Relaxed crystal structures

Na2ZnSiSe4 (I-4), relaxed in r2SCAN+rVV10:
{"group": "I-4", "cell": {"a": 6.647, "c": 9.046}, "sites": [["Na", "2a", 0, 0, 0], ["Na", "2c", 0, 0.5, 0.25], ["Zn", "2b", 0, 0, 0.5], ["Si", "2d", 0, 0.5, 0.75], ["Se", "8g", 0.1845, 0.2703, 0.6217]]}

Zn2GaPN4 (I-4), relaxed in r2SCAN+rVV10:
{"group": "I-4", "cell": {"a": 4.461, "c": 8.461}, "sites": [["Zn", "2a", 0, 0, 0], ["Zn", "2c", 0, 0.5, 0.25], ["Ga", "2b", 0, 0, 0.5], ["P", "2d", 0, 0.5, 0.75], ["N", "8g", 0.2052, 0.7218, 0.6363]]}

Na2ZnGeS4 (I-4), relaxed in r2SCAN+rVV10:
{"group": "I-4", "cell": {"a": 6.377, "c": 8.741}, "sites": [["Na", "2a", 0, 0, 0], ["Na", "2c", 0, 0.5, 0.25], ["Zn", "2b", 0, 0, 0.5], ["Ge", "2d", 0, 0.5, 0.75], ["S", "8g", 0.1858, 0.266, 0.6201]]}

MgCd2ZnSe4 (I-4), relaxed in r2SCAN+rVV10:
{"group": "I-4", "cell": {"a": 5.946, "c": 11.843}, "sites": [["Mg", "2a", 0, 0, 0], ["Cd", "2b", 0, 0, 0.5], ["Cd", "2c", 0, 0.5, 0.25], ["Zn", "2d", 0, 0.5, 0.75], ["Se", "8g", 0.2299, 0.2579, 0.8716]]}
